Relaxed structures from a DFT study of AlCl3 adsorbed on Ru(0001), with a quarter layer of O in hcp hollows (2×2)

They can include metastable forms and reference structures, such as a clean host or a free molecule. Learned potentials proposed many of the starting structures, and made any amorphous part.

A slab (AlCl3O4Ru64), relaxed in r2SCAN+rVV10 with the first 32 atoms held:
72
Lattice="10.788 0 0 -5.394 9.3427 0 0 0 28" pbc="T T F"
Ru 0 1.557 5
Ru 2.697 1.557 5
Ru 5.394 1.557 5
Ru 8.091 1.557 5
Ru -1.349 3.893 5
Ru 1.349 3.893 5
Ru 4.045 3.893 5
Ru 6.743 3.893 5
Ru -2.697 6.229 5
Ru 0 6.229 5
Ru 2.697 6.229 5
Ru 5.394 6.229 5
Ru -4.045 8.564 5
Ru -1.349 8.564 5
Ru 1.349 8.564 5
Ru 4.045 8.564 5
Ru 1.349 0.779 7.126
Ru 4.045 0.779 7.126
Ru 6.743 0.779 7.126
Ru 9.44 0.779 7.126
Ru 0 3.114 7.126
Ru 2.697 3.114 7.126
Ru 5.394 3.114 7.126
Ru 8.091 3.114 7.126
Ru -1.349 5.45 7.126
Ru 1.349 5.45 7.126
Ru 4.045 5.45 7.126
Ru 6.743 5.45 7.126
Ru -2.697 7.786 7.126
Ru 0 7.786 7.126
Ru 2.697 7.786 7.126
Ru 5.394 7.786 7.126
Ru 0.006 1.553 9.216
Ru 5.402 1.553 9.222
Ru -2.69 6.225 9.214
Ru 2.703 6.226 9.217
Ru 2.696 1.532 9.262
Ru 8.095 1.528 9.265
Ru -1.321 3.903 9.277
Ru 1.332 3.903 9.278
Ru 4.068 3.907 9.264
Ru 6.725 3.911 9.258
Ru 0.006 6.201 9.278
Ru 5.4 6.202 9.277
Ru -4.02 8.574 9.275
Ru -1.372 8.569 9.255
Ru 1.376 8.575 9.267
Ru 4.02 8.579 9.273
Ru 3.976 0.72 11.315
Ru 2.722 3.099 11.309
Ru 8.082 3.108 11.266
Ru 5.411 3.211 11.327
Ru 0 7.798 11.269
Ru 5.391 7.788 11.273
Ru 1.43 0.718 11.356
Ru 6.821 0.735 11.367
Ru 9.353 0.736 11.363
Ru -0.007 3.202 11.358
Ru -1.262 5.4 11.364
Ru 1.27 5.413 11.359
Ru 4.138 5.411 11.358
Ru 6.666 5.403 11.36
Ru -2.696 7.876 11.358
Ru 2.692 7.883 11.363
O 0.004 1.54 12.47
O -2.699 6.23 12.474
O 2.713 6.235 12.471
O 5.369 1.589 12.636
Cl 2.848 3.019 13.793
Al 4.652 1.764 14.266
Cl -1.366 9.161 14.8
Cl 5.952 2.847 15.491

A slab (AlCl3O4Ru64), relaxed in r2SCAN+rVV10 with the first 32 atoms held:
72
Lattice="10.788 0 0 -5.394 9.3427 0 0 0 28" pbc="T T F"
Ru 0 1.557 5
Ru 2.697 1.557 5
Ru 5.394 1.557 5
Ru 8.091 1.557 5
Ru -1.349 3.893 5
Ru 1.349 3.893 5
Ru 4.045 3.893 5
Ru 6.743 3.893 5
Ru -2.697 6.229 5
Ru 0 6.229 5
Ru 2.697 6.229 5
Ru 5.394 6.229 5
Ru -4.045 8.564 5
Ru -1.349 8.564 5
Ru 1.349 8.564 5
Ru 4.045 8.564 5
Ru 1.349 0.779 7.126
Ru 4.045 0.779 7.126
Ru 6.743 0.779 7.126
Ru 9.44 0.779 7.126
Ru 0 3.114 7.126
Ru 2.697 3.114 7.126
Ru 5.394 3.114 7.126
Ru 8.091 3.114 7.126
Ru -1.349 5.45 7.126
Ru 1.349 5.45 7.126
Ru 4.045 5.45 7.126
Ru 6.743 5.45 7.126
Ru -2.697 7.786 7.126
Ru 0 7.786 7.126
Ru 2.697 7.786 7.126
Ru 5.394 7.786 7.126
Ru 0.009 1.55 9.22
Ru 8.109 1.535 9.248
Ru 5.395 1.551 9.224
Ru 6.736 3.918 9.233
Ru -2.69 6.225 9.212
Ru 2.71 6.234 9.219
Ru -1.362 8.562 9.248
Ru 2.695 1.547 9.271
Ru -1.328 3.902 9.305
Ru 1.344 3.891 9.3
Ru 4.045 3.91 9.251
Ru 0.005 6.209 9.299
Ru 5.394 6.2 9.272
Ru -4.022 8.579 9.263
Ru 1.374 8.561 9.258
Ru 4.016 8.579 9.274
Ru 1.417 0.717 11.346
Ru 4.016 0.714 11.298
Ru 6.794 0.809 11.306
Ru 2.761 3.093 11.331
Ru 5.45 3.139 11.26
Ru 8.041 3.091 11.281
Ru 6.68 5.439 11.344
Ru -2.72 7.837 11.322
Ru 0 7.816 11.285
Ru 5.389 7.788 11.269
Ru 9.393 0.73 11.359
Ru 0.008 3.199 11.382
Ru -1.255 5.404 11.384
Ru 1.282 5.406 11.371
Ru 4.152 5.412 11.351
Ru 2.7 7.891 11.36
O 0.023 1.547 12.495
O -2.686 6.229 12.499
O 2.72 6.239 12.468
O 6.484 2.298 12.889
Cl -0.875 9.31 13.671
Cl 3.324 3.141 13.807
Al 5.254 2.038 14.107
Cl 5.856 2.264 16.083

A slab (AlCl3O4Ru64), relaxed in r2SCAN+rVV10 with the first 32 atoms held:
72
Lattice="10.788 0 0 -5.394 9.3427 0 0 0 28" pbc="T T F"
Ru 0 1.557 5
Ru 2.697 1.557 5
Ru 5.394 1.557 5
Ru 8.091 1.557 5
Ru -1.349 3.893 5
Ru 1.349 3.893 5
Ru 4.045 3.893 5
Ru 6.743 3.893 5
Ru -2.697 6.229 5
Ru 0 6.229 5
Ru 2.697 6.229 5
Ru 5.394 6.229 5
Ru -4.045 8.564 5
Ru -1.349 8.564 5
Ru 1.349 8.564 5
Ru 4.045 8.564 5
Ru 1.349 0.779 7.126
Ru 4.045 0.779 7.126
Ru 6.743 0.779 7.126
Ru 9.44 0.779 7.126
Ru 0 3.114 7.126
Ru 2.697 3.114 7.126
Ru 5.394 3.114 7.126
Ru 8.091 3.114 7.126
Ru -1.349 5.45 7.126
Ru 1.349 5.45 7.126
Ru 4.045 5.45 7.126
Ru 6.743 5.45 7.126
Ru -2.697 7.786 7.126
Ru 0 7.786 7.126
Ru 2.697 7.786 7.126
Ru 5.394 7.786 7.126
Ru 0.005 1.553 9.223
Ru 5.402 1.553 9.216
Ru -2.691 6.224 9.214
Ru 2.704 6.226 9.216
Ru 2.706 1.532 9.264
Ru 8.097 1.528 9.268
Ru -1.329 3.908 9.259
Ru 1.33 3.909 9.259
Ru 4.065 3.901 9.28
Ru 6.718 3.905 9.275
Ru 0.005 6.202 9.275
Ru 5.396 6.2 9.277
Ru -4.018 8.567 9.261
Ru -1.371 8.576 9.271
Ru 1.378 8.576 9.277
Ru 4.022 8.579 9.263
Ru 1.434 0.711 11.33
Ru 2.672 3.1 11.309
Ru 8.1 3.109 11.268
Ru -0.014 3.206 11.318
Ru 0.002 7.788 11.273
Ru 5.394 7.797 11.266
Ru 3.973 0.723 11.355
Ru 6.836 0.73 11.365
Ru 9.371 0.737 11.365
Ru 5.403 3.202 11.359
Ru -1.263 5.399 11.359
Ru 1.264 5.414 11.354
Ru 4.135 5.409 11.361
Ru 6.665 5.405 11.362
Ru -2.7 7.875 11.36
Ru 2.702 7.881 11.364
O 5.402 1.541 12.471
O -2.681 6.229 12.475
O 2.694 6.233 12.47
O 0.05 1.567 12.634
Cl 2.549 3.032 13.792
Al 0.584 2.05 14.272
Cl -0.789 3.52 14.902
Cl 0.933 0.33 15.407

A slab (AlCl3O4Ru64), relaxed in r2SCAN+rVV10 with the first 32 atoms held:
72
Lattice="10.788 0 0 -5.394 9.3427 0 0 0 28" pbc="T T F"
Ru 0 1.557 5
Ru 2.697 1.557 5
Ru 5.394 1.557 5
Ru 8.091 1.557 5
Ru -1.349 3.893 5
Ru 1.349 3.893 5
Ru 4.045 3.893 5
Ru 6.743 3.893 5
Ru -2.697 6.229 5
Ru 0 6.229 5
Ru 2.697 6.229 5
Ru 5.394 6.229 5
Ru -4.045 8.564 5
Ru -1.349 8.564 5
Ru 1.349 8.564 5
Ru 4.045 8.564 5
Ru 1.349 0.779 7.126
Ru 4.045 0.779 7.126
Ru 6.743 0.779 7.126
Ru 9.44 0.779 7.126
Ru 0 3.114 7.126
Ru 2.697 3.114 7.126
Ru 5.394 3.114 7.126
Ru 8.091 3.114 7.126
Ru -1.349 5.45 7.126
Ru 1.349 5.45 7.126
Ru 4.045 5.45 7.126
Ru 6.743 5.45 7.126
Ru -2.697 7.786 7.126
Ru 0 7.786 7.126
Ru 2.697 7.786 7.126
Ru 5.394 7.786 7.126
Ru 0.008 1.554 9.213
Ru 5.4 1.553 9.22
Ru -2.69 6.226 9.214
Ru 2.708 6.228 9.212
Ru 2.704 1.538 9.295
Ru 8.095 1.526 9.275
Ru -1.327 3.899 9.273
Ru 1.33 3.891 9.251
Ru 4.071 3.895 9.272
Ru 6.717 3.906 9.27
Ru -0.007 6.211 9.254
Ru 5.402 6.201 9.259
Ru -4.017 8.577 9.28
Ru -1.361 8.577 9.292
Ru 1.369 8.578 9.274
Ru 4.025 8.581 9.257
Ru 8.086 3.111 11.271
Ru -0.014 3.206 11.346
Ru 2.679 3.152 11.324
Ru -1.268 5.388 11.348
Ru 1.289 5.413 11.264
Ru 4.149 5.408 11.34
Ru 0.023 7.751 11.324
Ru 5.387 7.781 11.261
Ru 2.715 7.886 11.338
Ru 1.432 0.723 11.366
Ru 3.974 0.736 11.374
Ru 6.83 0.735 11.365
Ru 9.362 0.731 11.357
Ru 5.399 3.205 11.362
Ru 6.662 5.407 11.356
Ru -2.702 7.875 11.362
O -0.009 1.557 12.468
O 5.412 1.563 12.486
O -2.696 6.208 12.468
O 2.777 6.269 12.636
Cl 2.126 3.633 13.901
Cl 0.167 6.993 13.911
Al 2.051 5.841 14.178
Cl 2.992 6.38 15.95

A slab (AlCl3O4Ru64), relaxed in rev-vdW-DF2 with the first 32 atoms held:
72
Lattice="10.8452 0 0 -5.4226 9.3922 0 0 0 28.1484" pbc="T T F"
Ru 0 1.565 5.027
Ru 2.711 1.565 5.027
Ru 5.423 1.565 5.027
Ru 8.134 1.565 5.027
Ru -1.356 3.914 5.027
Ru 1.356 3.914 5.027
Ru 4.066 3.914 5.027
Ru 6.779 3.914 5.027
Ru -2.711 6.262 5.027
Ru 0 6.262 5.027
Ru 2.711 6.262 5.027
Ru 5.423 6.262 5.027
Ru -4.066 8.609 5.027
Ru -1.356 8.609 5.027
Ru 1.356 8.609 5.027
Ru 4.066 8.609 5.027
Ru 1.356 0.783 7.164
Ru 4.066 0.783 7.164
Ru 6.779 0.783 7.164
Ru 9.49 0.783 7.164
Ru 0 3.131 7.164
Ru 2.711 3.131 7.164
Ru 5.423 3.131 7.164
Ru 8.134 3.131 7.164
Ru -1.356 5.479 7.164
Ru 1.356 5.479 7.164
Ru 4.066 5.479 7.164
Ru 6.779 5.479 7.164
Ru -2.711 7.827 7.164
Ru 0 7.827 7.164
Ru 2.711 7.827 7.164
Ru 5.423 7.827 7.164
Ru 2.72 1.542 9.311
Ru 8.139 1.539 9.314
Ru 0.004 1.561 9.272
Ru 5.43 1.561 9.267
Ru -1.338 3.928 9.306
Ru 1.339 3.929 9.308
Ru 4.085 3.921 9.328
Ru 6.755 3.924 9.322
Ru 0.004 6.237 9.322
Ru 5.424 6.235 9.324
Ru -2.706 6.258 9.265
Ru 2.717 6.259 9.267
Ru -4.042 8.613 9.307
Ru -1.377 8.622 9.318
Ru 1.383 8.621 9.322
Ru 4.045 8.623 9.31
Ru 8.143 3.126 11.33
Ru 0.002 7.83 11.334
Ru 5.422 7.838 11.328
Ru 1.435 0.718 11.389
Ru 3.996 0.727 11.414
Ru 6.871 0.735 11.424
Ru 9.427 0.747 11.424
Ru 2.686 3.117 11.373
Ru -0.015 3.216 11.378
Ru 5.432 3.217 11.418
Ru -1.271 5.429 11.419
Ru 1.272 5.447 11.414
Ru 4.155 5.439 11.421
Ru 6.702 5.436 11.421
Ru -2.715 7.915 11.419
Ru 2.715 7.921 11.423
O 5.431 1.55 12.538
O -2.696 6.263 12.542
O 2.709 6.267 12.538
O 0.049 1.578 12.705
Cl 2.57 3.051 13.852
Al 0.594 2.059 14.362
Cl -0.767 3.537 15.026
Cl 0.963 0.325 15.489

A slab (AlCl3O4Ru64), relaxed in vdW-DF2 with the first 32 atoms held:
72
Lattice="11.1785 0 0 -5.5893 9.6809 0 0 0 29.0136" pbc="T T F"
Ru 0 1.613 5.181
Ru 2.795 1.613 5.181
Ru 5.589 1.613 5.181
Ru 8.384 1.613 5.181
Ru -1.398 4.034 5.181
Ru 1.398 4.034 5.181
Ru 4.191 4.034 5.181
Ru 6.987 4.034 5.181
Ru -2.795 6.455 5.181
Ru 0 6.455 5.181
Ru 2.795 6.455 5.181
Ru 5.589 6.455 5.181
Ru -4.191 8.874 5.181
Ru -1.398 8.874 5.181
Ru 1.398 8.874 5.181
Ru 4.191 8.874 5.181
Ru 1.398 0.807 7.384
Ru 4.191 0.807 7.384
Ru 6.987 0.807 7.384
Ru 9.782 0.807 7.384
Ru 0 3.227 7.384
Ru 2.795 3.227 7.384
Ru 5.589 3.227 7.384
Ru 8.384 3.227 7.384
Ru -1.398 5.647 7.384
Ru 1.398 5.647 7.384
Ru 4.191 5.647 7.384
Ru 6.987 5.647 7.384
Ru -2.795 8.068 7.384
Ru 0 8.068 7.384
Ru 2.795 8.068 7.384
Ru 5.589 8.068 7.384
Ru 5.596 1.611 9.543
Ru -2.791 6.45 9.54
Ru 2.801 6.452 9.543
Ru 0.003 1.609 9.553
Ru 2.804 1.588 9.602
Ru 8.39 1.581 9.604
Ru 4.21 4.042 9.624
Ru 6.957 4.047 9.611
Ru -1.377 4.052 9.593
Ru 1.379 4.052 9.598
Ru 0.003 6.425 9.611
Ru 5.589 6.422 9.616
Ru -4.164 8.878 9.594
Ru -1.423 8.889 9.605
Ru 1.43 8.889 9.613
Ru 4.165 8.892 9.6
Ru 1.495 0.728 11.734
Ru 2.762 3.21 11.723
Ru 8.393 3.221 11.669
Ru -0.019 3.339 11.728
Ru 0.002 8.071 11.674
Ru 5.588 8.081 11.669
Ru 4.107 0.741 11.767
Ru 7.096 0.752 11.781
Ru 9.7 0.76 11.786
Ru 5.598 3.328 11.774
Ru -1.302 5.589 11.774
Ru 1.298 5.608 11.768
Ru 4.293 5.599 11.778
Ru 6.897 5.597 11.777
Ru -2.8 8.169 11.771
Ru 2.801 8.18 11.78
O 5.597 1.594 12.874
O -2.778 6.456 12.882
O 2.789 6.46 12.875
O 0.06 1.642 13.063
Cl 2.548 3.084 14.343
Al 0.597 1.96 14.773
Cl 1.034 0.088 15.682
Cl -0.809 3.283 15.666
